Relaxed crystal structures

PdCu5Al2 (Pbam), relaxed in r2SCAN:
{"group": "Pbam", "cell": {"a": 5.237, "b": 10.478, "c": 3.647}, "sites": [["Pd", "2a", 0, 0, 0], ["Cu", "2c", 0, 0.5, 0], ["Cu", "4g", 0.0103, 0.2551, 0], ["Cu", "4h", 0.2361, 0.6312, 0.5], ["Al", "4h", 0.2412, 0.876, 0.5]]}

Cu8Ge (I4/mmm), relaxed in r2SCAN:
{"group": "I4/mmm", "cell": {"a": 7.614, "c": 3.675}, "sites": [["Cu", "8h", 0.3318, 0.3318, 0], ["Cu", "8i", 0.3355, 0, 0], ["Ge", "2a", 0, 0, 0]]}

Cu8Ge (I4/mmm), relaxed in revTPSS:
{"group": "I4/mmm", "cell": {"a": 7.572, "c": 3.644}, "sites": [["Cu", "8h", 0.3319, 0.3319, 0], ["Cu", "8i", 0.3352, 0, 0], ["Ge", "2a", 0, 0, 0]]}

Ni3Cu5 (Cmmm), relaxed in r2SCAN:
{"group": "Cmmm", "cell": {"a": 7.067, "b": 7.066, "c": 3.525}, "sites": [["Ni", "2a", 0, 0, 0], ["Ni", "4h", 0.2462, 0, 0.5], ["Cu", "2b", 0.5, 0, 0], ["Cu", "4e", 0.25, 0.25, 0], ["Cu", "4j", 0, 0.2503, 0.5]]}

Ni3Cu5 (Cmmm), relaxed in OFR2:
{"group": "Cmmm", "cell": {"a": 7.026, "b": 7.049, "c": 3.507}, "sites": [["Ni", "2a", 0, 0, 0], ["Ni", "4h", 0.2466, 0, 0.5], ["Cu", "2b", 0.5, 0, 0], ["Cu", "4e", 0.25, 0.25, 0], ["Cu", "4j", 0, 0.2503, 0.5]]}

LaCu3Al2 (Cmmm), relaxed in r2SCAN:
{"group": "Cmmm", "cell": {"a": 5.366, "b": 9.006, "c": 4.184}, "sites": [["La", "2a", 0, 0, 0], ["Cu", "2c", 0.5, 0, 0.5], ["Cu", "4i", 0, 0.3376, 0], ["Al", "4f", 0.25, 0.25, 0.5]]}

TbPt2Cu3 (P6/mmm), relaxed in r2SCAN:
{"group": "P6/mmm", "cell": {"a": 5.098, "c": 4.25}, "sites": [["Tb", "1a", 0, 0, 0], ["Pt", "2c", "1/3", "2/3", 0], ["Cu", "3g", 0.5, 0, 0.5]]}

PdCu5Al2 (P4/mmm), relaxed in r2SCAN:
{"group": "P4/mmm", "cell": {"a": 2.99, "c": 11.177}, "sites": [["Pd", "1a", 0, 0, 0], ["Al", "2h", 0.5, 0.5, 0.1404], ["Cu", "2g", 0, 0, 0.2638], ["Cu", "2h", 0.5, 0.5, 0.3826], ["Cu", "1b", 0, 0, 0.5]]}

PdCu5Al2 (P-4m2), relaxed in r2SCAN:
{"group": "P-4m2", "cell": {"a": 3.769, "c": 7.048}, "sites": [["Pd", "1a", 0, 0, 0], ["Cu", "1b", 0.5, 0.5, 0], ["Cu", "1c", 0.5, 0.5, 0.5], ["Cu", "1d", 0, 0, 0.5], ["Al", "2g", 0, 0.5, 0.2516], ["Cu", "2g", 0, 0.5, 0.7382]]}
